Relaxed crystal structures

CaY2SnTe2 (P-3m1), relaxed in r2SCAN:
{"group": "P-3m1", "cell": {"a": 4.43, "c": 10.946}, "sites": [["Sn", "1a", 0, 0, 0], ["Y", "2d", "1/3", "2/3", 0.1532], ["Te", "2d", "2/3", "1/3", 0.3292], ["Ca", "1b", 0, 0, 0.5]]}

Li2Mg3SnTe2 (R-3m), relaxed in r2SCAN:
{"group": "R-3m", "cell": {"a": 4.595, "c": 32.963}, "sites": [["Sn", "3a", 0, 0, 0], ["Mg", "3b", 0, 0, 0.5], ["Mg", "6c", 0, 0, 0.3044], ["Li", "6c", 0, 0, 0.0863], ["Te", "6c", 0, 0, 0.2148]]}

K2BeSnTe4 (I-42m), no spin, relaxed in r2SCAN:
{"group": "I-42m", "cell": {"a": 8.662, "c": 6.984}, "sites": [["K", "4c", 0, 0.5, 0], ["Be", "2a", 0, 0, 0], ["Sn", "2b", 0, 0, 0.5], ["Te", "8i", 0.1625, 0.1625, 0.2247]]}

SnRuTe (Pmn21), relaxed in r2SCAN:
{"group": "Pmn2_1", "cell": {"a": 3.243, "b": 6.028, "c": 6.735}, "sites": [["Ru", "2a", 0, 0.7362, 0], ["Sn", "2a", 0, 0.9437, 0.3442], ["Te", "2a", 0, 0.5688, 0.6324]]}
